Relaxed crystal structures

Ru2SeS3 (R-3), relaxed in r2SCAN:
{"group": "R-3", "cell": {"a": 8.154, "c": 9.78}, "sites": [["Ru", "3a", 0, 0, 0], ["Ru", "9e", 0.5, 0, 0], ["Se", "6c", 0, 0, 0.3793], ["S", "18f", 0.9093, 0.3163, 0.205]]}

Ru2SeS3 (P21), relaxed in r2SCAN:
{"group": "P2_1", "cell": {"a": 5.72, "b": 5.721, "c": 5.723, "beta": 90.69}, "sites": [["Ru", "2a", 0.0001, 0, 0.2407], ["Ru", "2a", 0.4926, 0.0081, 0.7514], ["Se", "2a", 0.1172, 0.3888, 0.3667], ["S", "2a", 0.1155, 0.1204, 0.868], ["S", "2a", 0.3868, 0.6188, 0.8643], ["S", "2a", 0.3877, 0.8926, 0.3593]]}

Zn2MnS3 (Imm2), relaxed in r2SCAN:
{"group": "Imm2", "cell": {"a": 3.827, "b": 11.571, "c": 5.478}, "sites": [["Mn", "2a", 0, 0, 0], ["Zn", "4d", 0, 0.3318, -0.0017], ["S", "2b", 0, 0.5, 0.7611], ["S", "4d", 0, 0.1699, 0.7438]]}

Pd2PtS3 (P42/mmc), relaxed in r2SCAN:
{"group": "P4_2/mmc", "cell": {"a": 3.499, "c": 18.439}, "sites": [["Pt", "2c", 0, 0.5, 0], ["Pd", "4i", 0, 0.5, 0.3337], ["S", "2e", 0, 0, 0.25], ["S", "4g", 0, 0, 0.0825]]}

ZnPd2S3 (I-4m2), relaxed in r2SCAN:
{"group": "I-4m2", "cell": {"a": 3.606, "c": 17.722}, "sites": [["Zn", "2a", 0, 0, 0], ["Pd", "4e", 0, 0, 0.3337], ["S", "2c", 0, 0.5, 0.25], ["S", "4f", 0, 0.5, 0.08]]}

BePd2S3 (I-4m2), relaxed in r2SCAN:
{"group": "I-4m2", "cell": {"a": 3.492, "c": 17.077}, "sites": [["Be", "2a", 0, 0, 0], ["Pd", "4e", 0, 0, 0.3392], ["S", "2c", 0, 0.5, 0.25], ["S", "4f", 0, 0.5, 0.0683]]}

BePd2S3 (P-4m2), relaxed in r2SCAN:
{"group": "P-4m2", "cell": {"a": 3.486, "c": 17.145}, "sites": [["Be", "2g", 0, 0.5, 0.0706], ["Pd", "2g", 0, 0.5, 0.7693], ["Pd", "2g", 0, 0.5, 0.4098], ["S", "1a", 0, 0, 0], ["S", "2f", 0.5, 0.5, 0.1386], ["S", "2f", 0.5, 0.5, 0.3197], ["S", "1c", 0.5, 0.5, 0.5]]}

Be2PdS3 (P42/mmc), relaxed in r2SCAN:
{"group": "P4_2/mmc", "cell": {"a": 3.481, "c": 15.749}, "sites": [["Pd", "2c", 0, 0.5, 0], ["Be", "4i", 0, 0.5, 0.3269], ["S", "4g", 0, 0, 0.0991], ["S", "2f", 0.5, 0.5, 0.25]]}

BePd2S3 (I-4m2), relaxed in r2SCAN:
{"group": "I-4m2", "cell": {"a": 3.488, "c": 51.447}, "sites": [["Be", "2a", 0, 0, 0], ["Be", "4e", 0, 0, 0.453], ["Pd", "4e", 0, 0, 0.1003], ["Pd", "4e", 0, 0, 0.3401], ["Pd", "4e", 0, 0, 0.22], ["S", "4f", 0, 0.5, 0.0235], ["S", "4f", 0, 0.5, 0.9304], ["S", "4f", 0, 0.5, 0.8701], ["S", "4f", 0, 0.5, 0.81], ["S", "2d", 0, 0.5, 0.75]]}

BePd2S3 (C2/m), relaxed in r2SCAN:
{"group": "C2/m", "cell": {"a": 19.221, "b": 3.498, "c": 6.972, "beta": 107.63}, "sites": [["Be", "4i", 0.2339, 0, 0.8609], ["Pd", "4i", 0.0849, 0, 0.9536], ["Pd", "4i", 0.4222, 0, 0.548], ["S", "4i", 0.0379, 0, 0.2258], ["S", "4i", 0.126, 0, 0.6742], ["S", "4i", 0.2101, 0, 0.1547]]}
